Relaxed surfaces of Na2HfF6 (P-3m1)

Miller indices refer to the conventional cell with roughly a = 5.5 Å, c = 4.2 Å. A slab's termination, or an adsorbate's site, needn't be the most stable one. Unless it was free, the lattice is the bulk crystal's, which may come from another functional.

A (11-21) slab (30 F, 5 Hf and 10 Na atoms), relaxed in r2SCAN with the first 17 atoms held:
45
Lattice="7.3046 0 0 0.6479 7.2758 0 0 0 28.2861" pbc="T T F"
F 6.132 0.044 12.341
F 0.243 2.456 12.323
F 2.807 3.685 12.334
Na 4.694 6.523 12.721
Na 7.421 4.561 13.148
F 1.356 0.123 13.534
F 3.919 1.352 13.546
F 5.335 3.764 13.528
Hf 3.515 3.216 14.143
F 3.11 5.079 14.74
F 1.694 2.667 14.758
F 5.674 6.308 14.752
Na 6.913 1.87 15.138
Na 2.983 7.184 15.565
F 0.897 6.387 15.945
F 4.222 2.746 15.952
F 6.786 3.975 15.964
F 5.689 3.549 7.449
Na 5.727 1.387 8.287
F 6.012 6.446 8.383
F 3.559 5.113 8.824
Hf 5.479 4.668 9.072
F 7.316 4.053 9.581
F 4.687 2.853 9.739
F 7.145 1.065 9.989
Na 2.143 4.091 10.169
F 5.3 5.173 11.024
F 2.582 0.803 11.139
F 1.437 5.851 11.373
Hf 0.711 0.529 11.69
Na 5.232 2.123 11.665
Na 1.797 4.308 16.621
Hf 6.318 5.902 16.596
F 5.592 0.58 16.913
F 4.447 5.628 17.147
F 1.729 1.259 17.262
Na 4.886 2.341 18.117
F 7.189 5.366 18.297
F 2.342 3.579 18.547
F 7.018 2.378 18.705
Hf 1.551 1.763 19.215
F 3.471 1.319 19.462
F 1.665 7.261 19.903
Na 1.302 5.044 19.999
F 1.34 2.882 20.837

A (11-22) slab (36 F, 6 Hf and 12 Na atoms), relaxed in r2SCAN with the first 20 atoms held:
54
Lattice="7.3046 0 0 0 9.8615 0 0 0 27.4663" pbc="T T F"
F 6.441 1.648 11.939
F 2.807 3.283 11.961
Na 6.913 6.574 12.526
F 5.335 4.107 12.828
Hf 3.515 4.931 12.841
F 5.329 9.037 12.833
F 1.701 0.824 12.85
F 1.694 5.755 12.855
Na 0.116 3.287 13.157
F 4.222 6.579 13.722
F 0.588 8.213 13.744
Na 4.694 1.644 14.309
Hf 1.296 0 14.625
F 6.78 0.824 14.639
F 3.11 4.107 14.616
F 6.786 5.755 14.634
F 3.116 9.037 14.611
Na 5.202 8.218 14.94
F 2.003 1.648 15.505
F 5.674 3.283 15.528
F 1.128 5.633 7.532
F 6.262 4.997 8.945
Na 4.482 6.248 9.087
F 0.794 2.941 9.336
F 2.937 4.58 9.292
Hf 0.976 4.95 9.319
F 5.57 1.165 9.49
F 5.472 8.065 10.07
F 1.335 6.705 10.207
Na 5.803 3.232 10.266
Na 1.867 1.506 10.722
F 0.379 9.378 10.865
F 3.682 0.102 11.006
Hf 5.725 9.788 11.004
F 0.118 4.581 11.205
F 4.03 5.985 11.231
Na 2.295 8.192 11.621
Na 2.516 6.6 15.846
F 0.781 8.807 16.236
F 4.692 0.349 16.261
F 1.128 4.829 16.461
Hf 6.39 5.004 16.462
F 4.432 5.415 16.601
Na 2.943 3.425 16.744
Na 6.312 1.699 17.201
F 3.475 8.088 17.259
F 6.643 6.727 17.397
F 6.545 3.765 17.977
F 4.017 1.989 18.13
Hf 3.835 9.842 18.147
F 1.873 0.351 18.175
Na 0.328 8.544 18.38
F 5.853 9.796 18.521
F 3.683 9.159 19.935
